Relaxed surfaces of HfTaC2 (R-3m)

Miller indices refer to the conventional cell with roughly a = 3.2 Å, c = 15.8 Å. A slab's termination, or an adsorbate's site, needn't be the most stable one. Unless it was free, the lattice is the bulk crystal's, which may come from another functional.

A (10-14) slab with H added as an adsorbate (C16HHf8Ta8), relaxed in r2SCAN with the first 16 atoms held:
33
Lattice="6.4172 0 0 0 6.4336 0 0 0 21.8732" pbc="T T F"
C 0 3.306 6.247
C 3.209 3.306 6.247
Hf 1.604 1.631 6.336
Hf 4.813 1.631 6.336
C 0 6.407 6.272
C 3.209 6.407 6.272
Ta 1.604 4.858 6.437
Ta 4.813 4.858 6.437
C 1.604 1.595 8.523
C 4.813 1.595 8.523
C 1.604 4.876 8.486
C 4.813 4.876 8.486
Ta 0 0.05 8.601
Ta 3.209 0.05 8.601
Hf 0 3.206 8.592
Hf 3.209 3.206 8.592
C 0.002 0.033 10.839
C 3.206 0.033 10.839
Ta 1.604 1.58 10.76
Ta 4.813 1.588 10.757
Hf 1.604 4.859 10.776
Hf 4.813 4.861 10.767
C 0.003 3.194 10.878
C 3.206 3.194 10.878
Ta 3.247 3.168 12.912
Ta 6.379 3.168 12.912
Hf 3.231 0.024 13.005
Hf 6.394 0.024 13.005
C 1.604 1.648 13.112
C 4.813 1.647 13.114
C 4.813 4.74 13.134
C 1.604 4.753 13.197
H 1.604 5.037 14.284

A (10-14) slab with CH3 added as an adsorbate (C17H3Hf8Ta8), relaxed in r2SCAN with the first 16 atoms held:
36
Lattice="6.4172 0 0 0 6.4336 0 0 0 21.8732" pbc="T T F"
C 0 3.306 6.247
C 3.209 3.306 6.247
Hf 1.604 1.631 6.336
Hf 4.813 1.631 6.336
C 0 6.407 6.272
C 3.209 6.407 6.272
Ta 1.604 4.858 6.437
Ta 4.813 4.858 6.437
C 1.604 1.595 8.523
C 4.813 1.595 8.523
C 1.604 4.876 8.486
C 4.813 4.876 8.486
Ta 0 0.05 8.601
Ta 3.209 0.05 8.601
Hf 0 3.206 8.592
Hf 3.209 3.206 8.592
C 0.003 0.032 10.829
C 3.205 0.032 10.829
Ta 1.604 1.578 10.758
Ta 4.813 1.583 10.751
Hf 1.604 4.865 10.787
Hf 4.813 4.87 10.765
C 0.003 3.196 10.869
C 3.206 3.196 10.869
Ta 3.253 3.159 12.899
Ta 6.372 3.16 12.899
Hf 3.23 0.021 13.011
Hf 6.395 0.022 13.01
C 4.812 1.645 13.116
C 1.604 1.653 13.106
C 4.813 4.729 13.141
C 1.604 4.767 13.242
C 1.602 5.197 14.728
H 0.728 5.812 15.082
H 2.481 5.804 15.084
H 1.598 4.344 15.418

A (10-14) slab with CH3 added as an adsorbate (C17H3Hf8Ta8), relaxed in r2SCAN with the first 16 atoms held:
36
Lattice="6.4172 0 0 0 6.4336 0 0 0 21.8732" pbc="T T F"
C 0 3.306 6.247
C 3.209 3.306 6.247
Hf 1.604 1.631 6.336
Hf 4.813 1.631 6.336
C 0 6.407 6.272
C 3.209 6.407 6.272
Ta 1.604 4.858 6.437
Ta 4.813 4.858 6.437
C 1.604 1.595 8.523
C 4.813 1.595 8.523
C 1.604 4.876 8.486
C 4.813 4.876 8.486
Ta 0 0.05 8.601
Ta 3.209 0.05 8.601
Hf 0 3.206 8.592
Hf 3.209 3.206 8.592
C 3.209 0.046 10.835
Ta 1.576 1.618 10.795
Ta 4.842 1.618 10.795
Hf 1.584 4.839 10.797
Hf 4.833 4.839 10.797
C 0 0.046 10.856
C 0 3.182 10.88
C 3.209 3.196 10.891
Ta 3.209 3.215 12.949
Hf 3.209 0.008 13.017
Hf 0 0.017 13.053
C 1.619 1.66 13.091
C 4.798 1.66 13.091
C 1.615 4.779 13.133
C 4.802 4.779 13.133
Ta 0 3.228 13.195
C 0 3.085 15.435
H 0 2.048 15.784
H 0.881 3.565 15.867
H 5.536 3.565 15.867

A (10-14) slab with CH3 added as an adsorbate (C17H3Hf8Ta8), relaxed in r2SCAN with the first 16 atoms held:
36
Lattice="6.4172 0 0 0 6.4336 0 0 0 21.8732" pbc="T T F"
C 0 3.306 6.247
C 3.209 3.306 6.247
Hf 1.604 1.631 6.336
Hf 4.813 1.631 6.336
C 0 6.407 6.272
C 3.209 6.407 6.272
Ta 1.604 4.858 6.437
Ta 4.813 4.858 6.437
C 1.604 1.595 8.523
C 4.813 1.595 8.523
C 1.604 4.876 8.486
C 4.813 4.876 8.486
Ta 0 0.05 8.601
Ta 3.209 0.05 8.601
Hf 0 3.206 8.592
Hf 3.209 3.206 8.592
Ta 1.587 1.57 10.789
Ta 4.831 1.571 10.79
Hf 1.59 4.873 10.799
Hf 4.827 4.873 10.799
C 0 0.048 10.861
C 3.209 0.038 10.855
C 0 3.188 10.887
C 3.208 3.189 10.877
Ta 3.208 3.211 12.925
Ta 6.416 3.196 12.944
Hf 3.208 0.001 13.051
C 1.611 1.665 13.09
C 4.807 1.666 13.088
C 1.615 4.741 13.126
C 4.803 4.74 13.125
Hf 6.414 6.418 13.354
C 6.37 0.007 15.617
H 5.36 0.158 16.016
H 0.572 0.807 16.035
H 0.317 5.5 16.045
